Relaxed surfaces of BaPd6Ga4 (P-6m2)

Miller indices refer to the conventional cell with roughly a = 7.5 Å, c = 4.0 Å. A slab's termination, or an adsorbate's site, needn't be the most stable one. Unless it was free, the lattice is the bulk crystal's, which may come from another functional.

A (0001) slab (3 Ba, 12 Ga and 18 Pd atoms), relaxed in RPBE with the first 16 atoms held:
33
Lattice="7.5276 0 0 -3.7638 6.5191 0 0 0 26.0035" pbc="T T F"
Ba 0 0 6.337
Ga 0 4.346 6.693
Pd 3.764 0.461 6.847
Pd 2.281 3.029 6.847
Pd 5.246 3.029 6.847
Ga 2.26 1.305 8.719
Ga 5.268 1.305 8.719
Pd 0 2.63 8.68
Ga 3.764 3.91 8.719
Pd -1.486 5.204 8.68
Pd 1.486 5.204 8.68
Ba 0 0 10.731
Pd 3.764 0.433 10.731
Pd 2.257 3.043 10.731
Pd 5.27 3.043 10.731
Ga 0 4.346 10.731
Ga 2.297 1.326 12.776
Ga 5.23 1.326 12.776
Pd 0 2.656 12.753
Ga 3.764 3.867 12.776
Pd -1.464 5.191 12.753
Pd 1.464 5.191 12.753
Pd 3.764 0.433 14.77
Pd 2.256 3.043 14.77
Pd 5.271 3.043 14.77
Ga 0 4.346 14.822
Ba 0 0 14.92
Pd 0 2.616 16.739
Pd -1.499 5.211 16.739
Pd 1.499 5.211 16.739
Ga 2.37 1.368 16.915
Ga 5.157 1.368 16.915
Ga 3.764 3.782 16.915

A (0001) slab with O added as an adsorbate (3 Ba, 12 Ga, 1 O and 18 Pd atoms), relaxed in RPBE with the first 16 atoms held:
34
Lattice="7.5276 0 0 -3.7638 6.5191 0 0 0 26.0035" pbc="T T F"
Ba 0 0 6.337
Ga 0 4.346 6.693
Pd 3.764 0.461 6.847
Pd 2.281 3.029 6.847
Pd 5.246 3.029 6.847
Ga 2.26 1.305 8.719
Ga 5.268 1.305 8.719
Pd 0 2.63 8.68
Ga 3.764 3.91 8.719
Pd -1.486 5.204 8.68
Pd 1.486 5.204 8.68
Ba 0 0 10.731
Pd 3.764 0.433 10.731
Pd 2.257 3.043 10.731
Pd 5.27 3.043 10.731
Ga 0 4.346 10.731
Ga 2.321 1.34 12.8
Ga 5.207 1.34 12.8
Pd 0 2.657 12.75
Ga 3.764 3.839 12.8
Pd -1.462 5.19 12.75
Pd 1.463 5.19 12.75
Pd 3.764 0.437 14.816
Pd 2.261 3.041 14.816
Pd 5.267 3.041 14.816
Ga 0 4.346 14.815
Ba 0 0 14.914
Pd 0 2.641 16.749
Pd -1.476 5.198 16.749
Pd 1.477 5.199 16.749
Ga 5.262 1.308 16.95
Ga 2.268 1.308 16.951
Ga 3.765 3.901 16.951
O 3.766 2.172 17.895
